Relaxed point defects in Ru3Mo (P63/mmc)

Each is one defect in a periodic cell, named by the atoms that it adds and removes. Nearby atoms may have rearranged, and its site needn't be the most stable one. Unless it was free, the lattice is the bulk crystal's, which may come from another functional.

One Mo vacancy (Mo11Ru36), relaxed in r2SCAN:
47
Lattice="8.1931 4.7303 0 -8.1931 4.7303 0 2.731 4.7303 8.6502" pbc="T T T"
Mo 2.731 7.884 1.046
Ru -2.727 3.164 1.07
Ru 2.727 3.164 1.092
Ru -6.839 5.517 1.07
Ru -4.104 5.523 1.081
Ru -1.372 5.51 1.092
Ru 1.372 5.51 1.07
Ru 4.104 5.523 1.081
Ru 6.839 5.517 1.092
Mo -2.731 7.884 1.116
Ru 0 7.876 1.081
Ru -1.303 3.9 3.191
Ru 1.298 3.909 3.191
Ru 4.103 3.953 3.247
Mo -5.459 6.308 3.246
Ru -2.744 6.307 3.247
Mo -0.003 6.309 3.246
Ru 2.736 6.306 3.24
Mo 5.461 6.303 3.246
Ru 8.198 6.382 3.191
Ru -1.359 8.661 3.247
Ru 1.362 8.668 3.24
Ru 4.095 8.677 3.24
Mo 2.731 7.884 5.273
Ru -1.362 5.501 5.364
Ru 1.383 5.508 5.406
Ru 4.083 5.53 5.449
Ru -5.479 7.89 5.364
Mo -2.731 7.884 5.406
Ru 0.017 7.89 5.449
Ru 5.462 7.905 5.406
Ru 1.348 10.239 5.406
Ru 4.094 10.231 5.449
Ru -1.352 10.261 5.364
Mo 8.193 7.884 5.54
Mo -0.003 6.308 7.567
Mo 5.463 6.303 7.567
Ru 2.726 6.382 7.622
Ru 1.433 8.639 7.622
Ru 4.034 8.631 7.622
Ru -4.103 8.661 7.566
Ru -1.372 8.683 7.566
Ru 6.829 8.677 7.572
Ru 9.562 8.668 7.572
Ru -0.005 11.036 7.572
Mo 2.734 11.04 7.567
Ru 5.475 11.037 7.566

One Ru vacancy (Mo12Ru35), relaxed in r2SCAN:
47
Lattice="8.1931 4.7303 0 -8.1931 4.7303 0 2.731 4.7303 8.6502" pbc="T T T"
Ru -2.736 3.154 1.066
Mo -0.014 3.175 1.083
Ru -6.819 5.52 1.082
Ru -4.105 5.52 1.08
Ru -1.36 5.513 1.081
Ru 1.367 5.5 1.082
Ru 4.095 5.5 1.081
Ru 6.822 5.513 1.081
Mo -2.718 7.906 1.079
Ru 0.005 7.884 1.097
Mo 2.731 7.91 1.081
Ru -1.372 3.944 3.243
Ru 1.395 3.939 3.224
Ru 4.065 3.94 3.224
Mo -0.01 6.319 3.25
Ru 2.73 6.311 3.232
Mo 5.47 6.324 3.246
Ru 8.204 6.313 3.233
Ru -1.36 8.677 3.248
Ru 4.099 8.673 3.244
Mo -5.46 6.328 3.257
Ru -2.741 6.308 3.252
Ru 1.369 8.674 3.251
Ru -1.366 5.507 5.423
Ru 1.366 5.507 5.39
Ru 4.109 5.503 5.399
Ru -5.463 7.883 5.421
Mo -2.738 7.886 5.39
Ru 0 7.885 5.406
Mo 2.738 7.886 5.423
Ru 5.463 7.883 5.392
Mo 8.193 7.897 5.406
Ru 4.085 10.234 5.414
Ru -1.37 10.251 5.417
Ru 1.37 10.251 5.396
Mo 0.01 6.319 7.563
Ru 2.741 6.308 7.561
Mo 5.46 6.328 7.556
Ru -4.099 8.673 7.568
Ru -1.369 8.674 7.562
Ru 1.36 8.677 7.565
Ru 4.128 8.671 7.589
Ru 6.798 8.67 7.588
Ru 9.565 8.675 7.57
Ru -0.011 11.043 7.58
Ru 5.463 11.042 7.581
Mo 2.723 11.055 7.567
